Relaxed structures from a DFT study of an O vacancy near the interface of SiO2 on Si0.75Ge0.25(001) strained to Si

They can include metastable forms and reference structures, such as a clean host or a free molecule. Learned potentials proposed many of the starting structures, and made any amorphous part.

A periodic cell (Ge20H6O68Si113, charge +1, net moment 1 μB), relaxed in r2SCAN:
207
Lattice="10.8886 0 0 0 10.8886 0 0.5327 0.1803 30.2467" pbc="T T T"
O 2.817 8.194 0.139
O 8.326 2.712 0.236
Si 4.422 4.108 0.624
Si 1.659 7.098 0.574
Si 3.94 9.316 0.605
Si 1.303 1.256 0.658
Si 7.253 1.565 0.745
Si 7.47 7.38 0.735
Si 9.169 9.111 0.719
Si 9.456 3.769 0.813
Si 2.82 5.41 1.834
Si 5.592 8.202 1.922
Si 2.837 0.041 1.96
Si 8.338 5.527 1.952
Si 0.109 8.209 1.963
Si 0.052 2.574 2.147
Si 5.696 2.773 2.057
Si 8.303 10.85 2.082
Si 4.207 6.782 3.239
Si 4.221 1.41 3.314
Si 1.499 4.059 3.288
Si 1.48 9.564 3.331
Si 7.011 4.163 3.385
Si 9.707 6.814 3.364
Si 6.857 9.554 3.388
Si 9.612 1.284 3.508
Si 2.878 2.769 4.706
Ge 0.149 5.412 4.748
Ge 5.542 5.464 4.738
Si 2.879 8.182 4.655
Si 8.303 8.197 4.709
Ge 5.518 0.032 4.783
Si 8.317 2.771 4.784
Ge 0.13 10.832 4.839
Ge 1.519 1.412 6.146
Si 4.194 4.098 6.144
Ge 1.537 6.844 6.121
Ge 6.945 6.857 6.142
Si 4.16 9.518 6.135
Ge 6.931 1.425 6.171
Si 9.668 4.079 6.176
Si 9.613 9.495 6.185
Si 2.875 5.467 7.548
Si 8.308 5.452 7.53
Si 5.547 8.215 7.538
Si 11.009 8.173 7.537
Si 2.849 10.894 7.539
Si 11.019 2.748 7.568
Si 5.55 2.781 7.555
Si 8.297 10.908 7.555
Si 4.183 1.411 8.874
Si 9.637 1.398 8.923
Si 1.516 4.097 8.899
Si 6.948 4.111 8.905
Si 9.65 6.821 8.887
Si 4.204 6.857 8.916
Si 1.477 9.542 8.893
Si 6.917 9.562 8.899
Si 8.294 8.193 10.24
Si 2.884 2.771 10.291
Si 8.299 2.778 10.311
Ge 11.007 5.439 10.287
Ge 5.574 5.471 10.313
Si 2.849 8.23 10.294
Ge 5.525 10.942 10.283
Ge 10.999 10.896 10.316
Ge 1.53 1.416 11.703
Ge 6.882 1.453 11.715
Si 4.213 4.107 11.715
Si 9.653 4.107 11.716
Ge 1.512 6.827 11.693
Ge 6.97 6.872 11.719
Si 9.596 9.509 11.661
Si 4.159 9.608 11.695
Si 10.939 8.145 13.035
Si 5.541 8.278 13.026
Si 8.219 10.863 13.003
Si 11.043 2.78 13.079
Si 2.908 5.475 13.106
Si 8.335 5.475 13.124
Si 5.53 2.819 13.187
Si 2.858 10.948 13.163
Si 9.6 1.346 14.25
Si 1.422 9.474 14.343
Si 4.25 6.938 14.415
Si 6.866 9.576 14.445
Si 1.545 4.125 14.462
Si 6.965 4.181 14.519
Si 9.647 6.848 14.528
Si 4.171 1.471 14.593
Si 10.892 10.815 15.586
Si 8.376 2.706 15.71
Si 2.791 8.213 15.765
Si 8.26 8.269 15.815
Ge 11.091 5.493 15.893
Ge 5.763 5.783 15.87
Ge 5.574 10.966 15.932
Si 3.015 3.03 15.998
O 1.062 0.96 16.294
Si 10.066 3.676 17.007
Si 4.198 4.667 17.134
Si 3.977 9.654 17.144
Si 9.413 9.818 17.086
Si 7.3 1.22 17.156
Si 1.802 6.664 17.245
Si 0.79 2.053 17.466
O 2.3 2.668 17.487
Ge 6.968 7.2 17.518
O 8.364 10.959 17.649
O 3.021 5.669 17.711
H 3.053 10.576 17.863
O 6.813 2.08 18.448
H 9.625 4.033 18.367
O 5.035 4.056 18.385
O 10.015 9.023 18.379
O 1.14 7.312 18.595
Si 5.354 8.552 18.643
O 11.151 1.24 18.756
Si 6.336 3.466 19.135
O 7.568 4.53 19.195
O 9.623 6.525 19.291
Si 10.645 7.822 19.299
Si 8.046 6.083 19.422
O 5.985 9.809 19.505
O 4.742 7.506 19.762
Si 10.894 1.131 20.348
O 5.849 3.128 20.617
O 9.307 1.07 20.73
O 0.648 10.601 20.821
O 4.674 0.776 20.982
O 0.672 2.445 20.984
O 7.738 6.392 20.993
Si 5.627 10.369 20.992
O 3.256 2.925 21.212
Si 10.845 9.181 21.267
Si 4.724 2.326 21.448
Si 4.524 7.63 21.372
O 9.28 9.503 21.641
O 1.558 4.847 21.724
O 3.019 7.137 21.709
O 7.011 10.821 21.675
Si 1.792 3.225 21.839
O 4.835 9.178 21.771
Si 8.602 10.968 21.821
O 5.514 6.687 22.222
Si 7.012 6.13 22.423
Si 2.366 5.947 22.599
O 0.702 8.755 22.633
O 6.997 4.56 22.837
O 5.221 2.499 22.979
O 8.881 0.673 23.296
O 1.621 2.67 23.343
O 3.554 5.127 23.334
O 7.712 6.972 23.616
Si 6.265 3.45 23.777
O 1.435 6.572 23.764
Si 0.681 7.978 24.046
H 2.076 3.105 24.072
O 7.339 2.487 24.495
O 10.066 7.684 24.504
Si 8.171 1.111 24.675
O 5.425 4.258 24.908
Si 4.01 5.032 24.875
Si 8.608 7.201 24.942
O 1.407 8.818 25.212
O 7.2 10.782 25.163
O 4.153 6.508 25.499
O 2.823 4.158 25.562
O 9.364 1.407 25.727
O 8.723 5.786 25.739
O 7.992 8.352 25.917
O 5.457 8.812 25.949
H 2.884 10.651 26.095
Si 6.904 9.532 26.155
O 0.764 2.712 26.38
Si 2.134 9.463 26.509
Si 4.536 7.634 26.596
Si 2.049 3.567 26.848
Si 10.167 2.23 26.851
O 3.172 8.344 27.118
O 9.34 3.587 27.213
Si 8.954 5.167 27.215
O 3.093 2.608 27.626
O 1.035 9.913 27.629
O 5.252 4.166 27.654
O 6.936 10.165 27.658
O 1.638 4.81 27.791
O 5.352 6.845 27.773
O 5.383 1.454 27.949
O 10.161 6.013 27.928
O 7.578 5.361 28.04
O 10.373 1.192 28.09
Si 4.566 2.816 28.25
Si 5.997 5.459 28.317
Si 6.156 0.235 28.699
Si 11.065 10.748 28.717
Si 0.579 5.536 28.765
O 9.964 9.757 29.398
O 1.364 6.747 29.502
H 7.716 7.321 29.549
O 5.09 10.211 29.517
O 7.213 0.936 29.7
O 4.457 3.096 29.849
O 10.94 4.452 29.839
O 5.764 5.375 29.932
O 1.094 0.307 29.977
H 2.361 2.456 29.996

A periodic cell (Ge20H6O68Si113), relaxed in r2SCAN:
207
Lattice="10.8886 0 0 0 10.8886 0 0.5327 0.1803 30.2467" pbc="T T T"
O 2.808 8.199 0.131
O 8.311 2.722 0.228
Si 4.413 4.116 0.637
Si 1.652 7.105 0.584
Si 3.929 9.322 0.613
Si 1.297 1.27 0.67
Si 7.466 7.393 0.743
Si 9.165 9.12 0.731
Si 7.243 1.574 0.754
Si 9.44 3.776 0.819
Si 2.808 5.416 1.832
Si 5.582 8.211 1.922
Si 2.828 0.047 1.961
Si 8.33 5.535 1.952
Si 0.104 8.215 1.965
Si 10.922 2.58 2.148
Si 5.689 2.781 2.06
Si 8.292 10.861 2.081
Si 4.199 6.787 3.245
Si 4.212 1.417 3.321
Si 1.488 4.064 3.292
Si 1.471 9.571 3.341
Si 7.004 4.171 3.393
Si 9.699 6.82 3.369
Si 6.848 9.562 3.392
Si 9.6 1.288 3.518
Si 2.87 8.188 4.648
Si 2.869 2.777 4.701
Ge 0.138 5.418 4.746
Ge 5.531 5.467 4.735
Si 8.293 8.205 4.702
Ge 5.508 0.037 4.781
Si 8.309 2.777 4.779
Ge 0.12 10.839 4.837
Ge 1.511 1.42 6.147
Si 4.182 4.103 6.148
Ge 1.528 6.852 6.121
Ge 6.936 6.865 6.141
Si 4.149 9.522 6.137
Ge 6.922 1.434 6.173
Si 9.657 4.083 6.179
Si 9.602 9.5 6.186
Si 5.539 2.785 7.546
Si 2.864 5.474 7.538
Si 8.296 5.459 7.52
Si 5.538 8.221 7.528
Si 10.997 8.179 7.527
Si 2.838 10.901 7.529
Si 8.287 10.915 7.544
Si 11.01 2.754 7.559
Si 4.173 1.415 8.872
Si 9.628 1.403 8.919
Si 1.505 4.103 8.896
Si 6.938 4.117 8.901
Si 9.64 6.825 8.883
Si 4.195 6.863 8.912
Si 1.466 9.548 8.888
Si 6.907 9.568 8.895
Si 8.285 8.2 10.226
Si 2.874 2.777 10.276
Si 8.29 2.784 10.296
Ge 10.995 5.443 10.274
Ge 5.563 5.475 10.299
Si 2.839 8.237 10.278
Ge 5.515 10.946 10.27
Ge 10.988 10.9 10.303
Ge 1.521 1.422 11.694
Ge 6.875 1.457 11.705
Si 4.202 4.112 11.706
Si 9.643 4.112 11.709
Ge 1.502 6.834 11.682
Ge 6.96 6.878 11.708
Si 9.586 9.514 11.653
Si 4.149 9.613 11.687
Si 10.929 8.15 13.019
Si 5.532 8.283 13.009
Si 8.211 10.87 12.989
Si 11.033 2.786 13.062
Si 2.898 5.482 13.088
Si 8.324 5.481 13.107
Si 2.848 10.953 13.147
Si 5.52 2.823 13.169
Si 9.594 1.351 14.241
Si 1.41 9.48 14.331
Si 1.537 4.132 14.449
Si 4.241 6.945 14.401
Si 6.856 9.581 14.431
Si 6.955 4.184 14.504
Si 9.636 6.853 14.514
Si 4.161 1.476 14.582
Si 10.882 10.819 15.573
Si 8.364 2.712 15.693
Si 2.781 8.219 15.75
Si 8.249 8.273 15.8
Ge 11.08 5.5 15.876
Ge 5.751 5.784 15.853
Ge 5.564 10.971 15.917
Si 3.004 3.035 15.981
O 1.054 0.949 16.304
Si 10.055 3.68 16.989
Si 7.29 1.225 17.14
Si 4.186 4.671 17.117
Si 3.968 9.657 17.132
Si 9.399 9.822 17.068
Si 1.791 6.667 17.226
Si 0.779 2.06 17.454
O 2.289 2.675 17.475
Ge 6.954 7.203 17.502
O 8.355 10.966 17.641
O 3.01 5.675 17.701
H 3.05 10.577 17.861
O 6.803 2.085 18.437
H 9.616 4.038 18.351
O 5.02 4.063 18.376
O 10.004 9.032 18.369
O 1.129 7.316 18.582
Si 5.344 8.555 18.629
O 11.145 1.264 18.76
Si 6.324 3.472 19.118
O 7.555 4.536 19.189
O 9.611 6.532 19.285
Si 10.633 7.828 19.279
Si 8.031 6.092 19.406
O 5.977 9.81 19.5
O 4.733 7.513 19.758
Si 10.885 1.141 20.346
O 5.839 3.132 20.604
O 9.298 1.08 20.731
O 0.636 10.607 20.815
O 4.663 0.781 20.975
O 0.66 2.448 21.003
O 7.728 6.396 20.985
Si 5.618 10.373 20.982
O 3.247 2.931 21.209
Si 10.832 9.184 21.252
Si 4.717 2.332 21.437
Si 4.518 7.637 21.366
O 9.268 9.508 21.629
O 1.55 4.851 21.733
O 3.014 7.142 21.709
O 7 10.831 21.669
Si 1.786 3.229 21.845
O 4.826 9.186 21.768
Si 8.591 10.973 21.815
O 5.508 6.697 22.22
Si 7.006 6.138 22.414
Si 2.361 5.954 22.602
O 0.685 8.758 22.622
O 6.987 4.568 22.834
O 5.214 2.505 22.968
O 8.87 0.671 23.293
O 3.547 5.135 23.337
O 1.63 2.674 23.352
O 7.71 6.978 23.608
Si 6.255 3.455 23.77
O 1.428 6.585 23.764
Si 0.671 7.99 24.04
H 2.076 3.118 24.079
O 7.33 2.491 24.484
O 10.058 7.695 24.504
Si 8.164 1.116 24.672
O 5.414 4.257 24.904
Si 4.003 5.037 24.88
Si 8.599 7.21 24.94
O 1.4 8.838 25.198
O 7.19 10.79 25.163
O 4.152 6.515 25.498
O 2.812 4.168 25.565
O 9.36 1.419 25.716
O 8.715 5.796 25.736
O 7.979 8.361 25.91
O 5.445 8.821 25.952
H 2.88 10.658 26.096
Si 6.892 9.543 26.16
O 0.756 2.721 26.382
Si 2.121 9.473 26.506
Si 4.526 7.641 26.6
Si 10.157 2.238 26.85
Si 2.041 3.577 26.855
O 3.155 8.347 27.108
O 9.325 3.595 27.201
Si 8.945 5.176 27.215
O 3.087 2.617 27.625
O 1.018 9.924 27.616
O 5.242 4.175 27.65
O 6.926 10.177 27.659
O 1.629 4.821 27.793
O 5.341 6.853 27.774
O 5.373 1.461 27.946
O 10.156 6.019 27.921
O 7.566 5.371 28.032
O 10.356 1.195 28.082
Si 4.56 2.824 28.256
Si 5.986 5.465 28.323
Si 6.144 0.244 28.708
Si 11.059 10.758 28.72
Si 0.568 5.543 28.774
O 9.965 9.768 29.404
O 1.352 6.754 29.505
O 5.077 10.216 29.515
H 7.716 7.336 29.554
O 7.202 0.947 29.701
O 4.456 3.105 29.849
O 10.922 4.453 29.833
O 5.756 5.38 29.933
O 1.105 0.332 29.955
H 2.361 2.479 30.021

A periodic cell (Ge20H6O68Si113, charge +2), relaxed in HSE06:
207
Lattice="10.8886 0 0 0 10.8886 0 0.5327 0.1803 30.2467" pbc="T T T"
O 2.831 8.203 0.169
O 8.338 2.716 0.27
Si 4.435 4.125 0.639
Si 1.681 7.102 0.606
Si 3.952 9.323 0.64
Si 1.292 1.303 0.739
Si 7.266 1.568 0.774
Si 7.464 7.385 0.782
Si 9.155 9.108 0.763
Si 9.448 3.79 0.851
Si 2.843 5.428 1.853
Si 2.83 0.037 1.976
Si 8.325 5.529 1.982
Si 0.107 8.198 1.968
Si 5.591 8.213 1.955
Si 5.691 2.765 2.058
Si 8.303 10.855 2.106
Si 0.06 2.635 2.195
Si 4.214 1.408 3.324
Si 1.516 4.094 3.325
Si 4.213 6.788 3.268
Si 1.475 9.552 3.343
Si 7.002 4.152 3.4
Si 9.704 6.813 3.378
Si 6.857 9.562 3.412
Si 9.621 1.291 3.521
Si 2.879 2.768 4.705
Ge 5.535 5.449 4.742
Si 2.872 8.178 4.656
Si 8.297 8.194 4.702
Ge 5.505 0.03 4.79
Si 8.312 2.762 4.779
Ge 0.142 5.425 4.766
Ge 0.126 10.823 4.834
Ge 1.517 1.402 6.14
Ge 6.943 6.846 6.136
Ge 1.532 6.851 6.136
Si 4.149 9.508 6.139
Ge 6.925 1.419 6.175
Si 4.186 4.084 6.15
Si 9.658 4.066 6.177
Si 9.602 9.484 6.178
Si 11.008 2.726 7.545
Si 5.535 2.765 7.545
Si 2.862 5.448 7.531
Si 8.291 5.434 7.515
Si 5.536 8.196 7.515
Si 10.989 8.173 7.527
Si 2.835 10.882 7.526
Si 8.286 10.886 7.534
Si 4.173 1.386 8.865
Si 9.624 1.375 8.899
Si 1.508 4.065 8.877
Si 6.926 4.092 8.894
Si 4.188 6.837 8.892
Si 9.641 6.797 8.863
Si 1.455 9.542 8.885
Si 6.909 9.533 8.876
Ge 10.992 5.4 10.24
Si 2.821 8.204 10.24
Si 8.284 8.16 10.2
Ge 5.515 10.906 10.247
Si 2.867 2.744 10.269
Si 8.277 2.742 10.262
Ge 5.538 5.445 10.288
Ge 10.974 10.892 10.312
Ge 1.494 6.79 11.642
Si 9.574 9.472 11.627
Si 4.128 9.567 11.633
Ge 1.524 1.409 11.717
Ge 6.877 1.414 11.679
Si 4.186 4.064 11.704
Si 9.633 4.063 11.657
Ge 6.958 6.834 11.676
Si 5.507 8.238 12.94
Si 8.302 5.388 13.048
Si 10.917 8.091 12.974
Si 8.207 10.821 12.964
Si 5.519 2.77 13.143
Si 10.984 2.778 13.078
Si 2.873 5.452 13.08
Si 2.847 10.884 13.12
Si 9.599 1.277 14.234
Si 1.411 9.396 14.286
Si 9.57 6.799 14.419
Si 4.283 6.87 14.351
Si 6.785 9.556 14.354
Si 4.156 1.415 14.527
Si 1.513 4.117 14.467
Si 6.981 4.088 14.482
Si 10.886 10.715 15.528
Si 8.352 2.586 15.703
Si 2.836 8.152 15.67
Si 8.129 8.184 15.663
Ge 5.795 5.709 15.803
Si 2.99 2.96 15.92
Ge 5.553 10.927 15.904
Ge 10.909 5.564 16.038
O 1.046 0.755 16.378
Si 9.366 9.638 16.901
Si 10.053 3.523 16.994
Si 4.277 4.507 17.022
Si 3.953 9.599 17.092
Si 7.333 1.062 17.179
Si 2.014 6.564 17.175
Si 0.826 1.936 17.446
O 2.314 2.575 17.414
Ge 6.928 7.144 17.484
O 8.407 10.776 17.63
O 3.143 5.528 17.669
H 3.013 10.48 17.834
O 10.023 8.594 18.033
Si 10.528 7.059 18.138
O 5.067 3.779 18.235
H 9.624 3.786 18.382
O 6.889 1.88 18.525
O 1.217 7.088 18.533
Si 5.336 8.546 18.597
O 0.419 1.194 18.846
Si 6.335 3.293 19.088
O 7.525 4.394 19.11
O 9.612 6.186 19.132
Si 7.996 5.93 19.347
O 5.918 9.856 19.424
O 4.74 7.549 19.763
Si 10.965 1.45 20.378
O 5.817 3.102 20.589
O 9.397 1.231 20.732
O 0.626 2.864 20.835
O 7.794 6.266 20.931
Si 5.676 10.404 20.927
O 4.703 0.787 21.059
O 0.885 0.257 21.258
O 3.234 2.941 21.252
Si 4.615 7.69 21.374
Si 4.711 2.352 21.482
O 7.137 10.817 21.48
O 1.687 5.08 21.618
Si 8.612 0.338 21.835
Si 1.798 3.466 21.781
O 3.085 7.367 21.788
O 5.018 9.204 21.788
O 9.562 9.846 21.964
O 5.573 6.663 22.148
Si 11.106 10.053 22.154
Si 7.062 6.092 22.38
Si 2.404 6.145 22.59
O 7.009 4.546 22.863
O 5.205 2.565 23.004
O 1.011 9.254 23.206
O 8.733 1.011 23.272
O 1.448 2.91 23.251
O 3.514 5.305 23.385
O 7.76 6.965 23.55
O 1.357 6.739 23.664
Si 6.208 3.526 23.845
H 1.893 3.25 24.035
Si 0.697 8.033 24.322
O 10.015 7.851 24.387
O 7.205 2.576 24.68
Si 8.091 1.235 24.755
O 5.362 4.394 24.907
Si 3.938 5.14 24.932
Si 8.604 7.251 24.904
O 7.207 10.816 25.136
O 2.753 4.214 25.539
O 4.043 6.591 25.609
O 9.355 1.457 25.721
O 8.819 5.869 25.717
O 1.31 8.515 25.691
O 7.975 8.398 25.854
O 5.462 8.829 25.956
H 2.774 10.545 26.025
Si 6.895 9.575 26.155
O 0.791 2.681 26.378
Si 4.575 7.676 26.694
Si 2.155 9.43 26.751
Si 10.182 2.253 26.865
Si 2.056 3.569 26.855
O 9.391 3.638 27.165
Si 9.016 5.22 27.2
O 3.299 8.435 27.34
O 3.153 2.632 27.563
O 6.939 10.21 27.642
O 5.325 4.163 27.655
O 1.635 4.775 27.824
O 5.436 6.843 27.781
O 10.223 6.048 27.912
O 1.136 10.007 27.85
O 5.39 1.462 27.99
O 7.634 5.39 28.002
O 10.348 1.198 28.082
Si 4.595 2.839 28.261
Si 6.063 5.45 28.335
Si 6.174 0.248 28.737
Si 0.601 5.541 28.799
Si 11.016 10.805 28.838
O 9.92 9.767 29.429
O 1.416 6.734 29.514
O 5.132 10.203 29.549
H 7.718 7.326 29.594
O 7.245 0.947 29.709
O 4.421 3.155 29.836
O 10.907 4.484 29.857
O 5.826 5.356 29.938
H 2.381 2.407 29.997
O 0.915 0.411 30.145

A periodic cell (Ge20H6O68Si113, charge +1, net moment 1 μB), relaxed in HSE06:
207
Lattice="10.8886 0 0 0 10.8886 0 0.5327 0.1803 30.2467" pbc="T T T"
O 2.828 8.198 0.183
O 8.333 2.716 0.279
Si 4.426 4.119 0.643
Si 1.675 7.097 0.608
Si 3.948 9.321 0.646
Si 1.289 1.288 0.734
Si 7.261 1.565 0.776
Si 7.465 7.384 0.785
Si 9.157 9.11 0.763
Si 9.449 3.786 0.852
Si 2.836 5.423 1.858
Si 2.827 0.035 1.984
Si 8.326 5.527 1.984
Si 0.105 8.198 1.973
Si 5.59 8.21 1.959
Si 5.687 2.764 2.062
Si 8.301 10.854 2.108
Si 0.057 2.623 2.194
Si 4.213 1.407 3.33
Si 1.511 4.087 3.327
Si 4.21 6.786 3.271
Si 1.473 9.551 3.349
Si 7 4.152 3.402
Si 9.702 6.813 3.382
Si 6.856 9.56 3.415
Si 9.617 1.289 3.526
Si 2.877 2.768 4.71
Ge 5.534 5.449 4.745
Si 2.872 8.178 4.66
Si 8.296 8.194 4.707
Ge 5.505 0.029 4.794
Si 8.311 2.763 4.784
Ge 0.141 5.422 4.768
Ge 0.124 10.823 4.84
Ge 1.516 1.404 6.146
Ge 6.941 6.847 6.141
Ge 1.531 6.85 6.139
Si 4.148 9.509 6.144
Ge 6.924 1.42 6.179
Si 4.186 4.086 6.155
Si 9.656 4.068 6.182
Si 9.601 9.485 6.185
Si 5.535 2.768 7.55
Si 8.291 5.437 7.52
Si 2.862 5.45 7.536
Si 5.536 8.199 7.521
Si 10.991 8.174 7.532
Si 2.835 10.884 7.531
Si 8.287 10.889 7.54
Si 11.007 2.73 7.552
Si 4.172 1.391 8.87
Si 9.624 1.379 8.906
Si 1.508 4.071 8.884
Si 6.926 4.097 8.899
Si 4.189 6.84 8.898
Si 9.642 6.801 8.869
Si 1.455 9.545 8.89
Si 6.909 9.537 8.882
Ge 10.994 5.408 10.249
Si 2.822 8.209 10.247
Si 8.286 8.165 10.206
Si 2.868 2.749 10.274
Si 8.279 2.749 10.27
Ge 5.54 5.449 10.295
Ge 5.516 10.913 10.252
Ge 10.978 10.898 10.316
Si 9.576 9.481 11.632
Si 4.13 9.574 11.639
Ge 1.522 1.417 11.723
Ge 6.875 1.423 11.686
Si 4.184 4.073 11.711
Si 9.635 4.071 11.666
Ge 1.496 6.799 11.653
Ge 6.96 6.841 11.682
Si 5.511 8.245 12.947
Si 10.921 8.106 12.983
Si 8.208 10.83 12.967
Si 10.992 2.789 13.084
Si 8.306 5.4 13.058
Si 2.873 5.458 13.088
Si 2.85 10.895 13.123
Si 5.516 2.78 13.15
Si 9.599 1.29 14.232
Si 1.417 9.412 14.295
Si 9.577 6.813 14.429
Si 4.286 6.877 14.357
Si 6.79 9.565 14.361
Si 4.153 1.425 14.537
Si 1.504 4.139 14.486
Si 6.98 4.101 14.486
Si 10.895 10.742 15.533
Si 8.355 2.602 15.7
Si 2.847 8.168 15.676
Si 8.137 8.197 15.67
Ge 5.799 5.721 15.814
Si 2.98 2.965 15.929
Ge 5.553 10.935 15.906
Ge 10.922 5.567 16.022
O 1.048 0.803 16.361
Si 9.373 9.661 16.9
Si 10.052 3.545 16.99
Si 4.274 4.512 17.024
Si 3.963 9.609 17.109
Si 7.332 1.079 17.177
Si 2.009 6.58 17.169
O 2.305 2.597 17.422
Si 0.813 1.957 17.467
Ge 6.937 7.16 17.491
O 8.403 10.789 17.614
O 3.135 5.537 17.651
H 3.011 10.499 17.823
O 10.032 8.613 18.025
O 5.064 3.793 18.236
Si 10.55 7.101 18.198
H 9.6 3.827 18.363
O 6.88 1.899 18.508
O 1.241 7.107 18.54
Si 5.356 8.567 18.618
O 0.353 1.224 18.826
Si 6.331 3.303 19.096
O 7.517 4.409 19.097
O 9.618 6.19 19.123
Si 7.999 5.935 19.36
O 5.949 9.869 19.427
O 4.778 7.548 19.763
Si 10.973 1.387 20.413
O 5.813 3.11 20.588
O 9.389 1.268 20.758
O 0.659 2.825 20.819
O 7.811 6.259 20.939
Si 5.717 10.421 20.944
O 4.706 0.783 21.033
O 0.846 0.168 21.17
O 3.247 2.952 21.261
Si 4.637 7.693 21.381
Si 4.71 2.34 21.48
O 7.146 10.875 21.497
O 1.693 5.08 21.6
Si 11.154 9.618 21.681
Si 8.686 0.256 21.826
Si 1.794 3.46 21.773
O 3.112 7.357 21.767
O 5.057 9.203 21.784
O 9.522 9.753 21.767
O 5.592 6.658 22.15
Si 7.077 6.085 22.394
Si 2.386 6.161 22.578
O 7.018 4.534 22.857
O 5.218 2.54 22.997
O 0.858 9.326 23.16
O 8.775 0.894 23.294
O 1.448 2.951 23.259
O 3.498 5.318 23.386
O 1.35 6.789 23.628
O 7.767 6.946 23.571
Si 6.227 3.496 23.831
H 1.914 3.294 24.025
Si 0.683 8.128 24.234
O 10.029 7.804 24.465
O 7.236 2.544 24.645
Si 8.116 1.19 24.731
O 5.364 4.362 24.891
Si 3.947 5.127 24.916
Si 8.613 7.235 24.926
O 7.196 10.806 25.168
O 2.768 4.207 25.549
O 4.075 6.565 25.618
O 1.348 8.568 25.616
O 9.341 1.443 25.749
O 8.776 5.841 25.745
O 7.955 8.369 25.883
O 5.449 8.829 25.977
H 2.822 10.578 26.088
Si 6.891 9.56 26.165
O 0.783 2.687 26.389
Si 4.565 7.667 26.698
Si 2.157 9.431 26.717
Si 10.177 2.242 26.868
Si 2.053 3.569 26.852
O 9.385 3.623 27.2
Si 9.001 5.202 27.217
O 3.277 8.411 27.333
O 3.141 2.632 27.582
O 5.318 4.162 27.669
O 6.932 10.189 27.664
O 1.635 4.776 27.828
O 5.428 6.845 27.803
O 1.127 9.979 27.837
O 10.206 6.036 27.934
O 5.386 1.46 28.001
O 7.629 5.374 28.046
O 10.362 1.197 28.099
Si 4.587 2.836 28.265
Si 6.053 5.452 28.346
Si 6.169 0.242 28.737
Si 0.596 5.535 28.797
Si 11.028 10.79 28.823
O 9.923 9.765 29.435
O 1.406 6.729 29.525
H 7.717 7.324 29.599
O 5.123 10.21 29.564
O 7.237 0.942 29.719
O 4.418 3.146 29.847
O 10.92 4.478 29.872
H 2.377 2.404 30.003
O 5.809 5.358 29.953
O 0.935 0.382 30.139
